Relaxed structures: CdBr2 on HfSe2

In the stack, the two sheets are strained by up to about 3% to share a cell.

The stack (Br24Cd12Hf13Se26), relaxed in r2SCAN+rVV10:
75
Lattice="13.6661 0 0 -6.8331 11.8352 0 0 0 23.7915" pbc="T T F"
Se 7.887 0.302 7.015
Se 4.204 1.21 7.016
Se 0.526 2.123 7.018
Se 10.515 3.037 7.016
Se 6.832 3.946 7.015
Se 3.152 4.854 7.017
Se -0.526 5.767 7.018
Se 9.46 6.68 7.016
Se 5.78 7.588 7.017
Se 2.104 8.496 7.018
Se -1.576 9.407 7.017
Se -5.257 10.318 7.018
Se 4.733 11.228 7.017
Hf 0 -0.001 8.562
Hf 9.989 0.91 8.556
Hf 6.307 1.819 8.552
Hf 2.626 2.73 8.559
Hf -1.051 3.642 8.559
Hf 8.936 4.555 8.553
Hf 5.254 5.462 8.556
Hf 1.576 6.372 8.56
Hf -2.102 7.285 8.559
Hf 7.884 8.195 8.56
Hf 4.206 9.103 8.561
Hf 0.528 10.013 8.558
Hf -3.154 10.924 8.56
Se 2.104 0.604 10.104
Se 12.091 1.522 10.101
Se 8.412 2.432 10.083
Se 4.73 3.33 10.09
Se 1.051 4.247 10.104
Se -2.631 5.164 10.097
Se 7.351 6.069 10.092
Se 3.677 6.977 10.102
Se 0.002 7.89 10.105
Se -3.681 8.8 10.105
Se 6.307 9.712 10.106
Se 2.632 10.624 10.099
Se -1.045 11.528 10.094
Br 4.857 0.176 13.623
Br 11.696 0.162 13.615
Br 1.446 2.145 13.612
Br 8.279 2.138 13.637
Br -1.964 4.107 13.619
Br 4.868 4.124 13.629
Br 1.45 6.089 13.611
Br 8.293 6.087 13.625
Br -1.967 8.059 13.612
Br 4.87 8.062 13.613
Br -5.383 10.034 13.609
Br 1.441 10.029 13.618
Cd 0.311 0.17 15.212
Cd 7.142 0.168 15.218
Cd 3.725 2.142 15.216
Cd 10.563 2.142 15.217
Cd 0.312 4.115 15.213
Cd 7.143 4.117 15.22
Cd -3.104 6.088 15.215
Cd 3.726 6.091 15.214
Cd 0.31 8.059 15.212
Cd 7.143 8.063 15.214
Cd -3.108 10.031 15.213
Cd 3.727 10.033 15.213
Br 2.586 0.17 16.809
Br 9.421 0.169 16.81
Br -0.829 2.142 16.809
Br 6.003 2.143 16.811
Br 2.586 4.115 16.809
Br 9.421 4.116 16.81
Br -0.83 6.088 16.808
Br 6.004 6.09 16.81
Br -4.246 8.062 16.809
Br 2.588 8.061 16.808
Br -0.831 10.033 16.809
Br 6.004 10.034 16.809
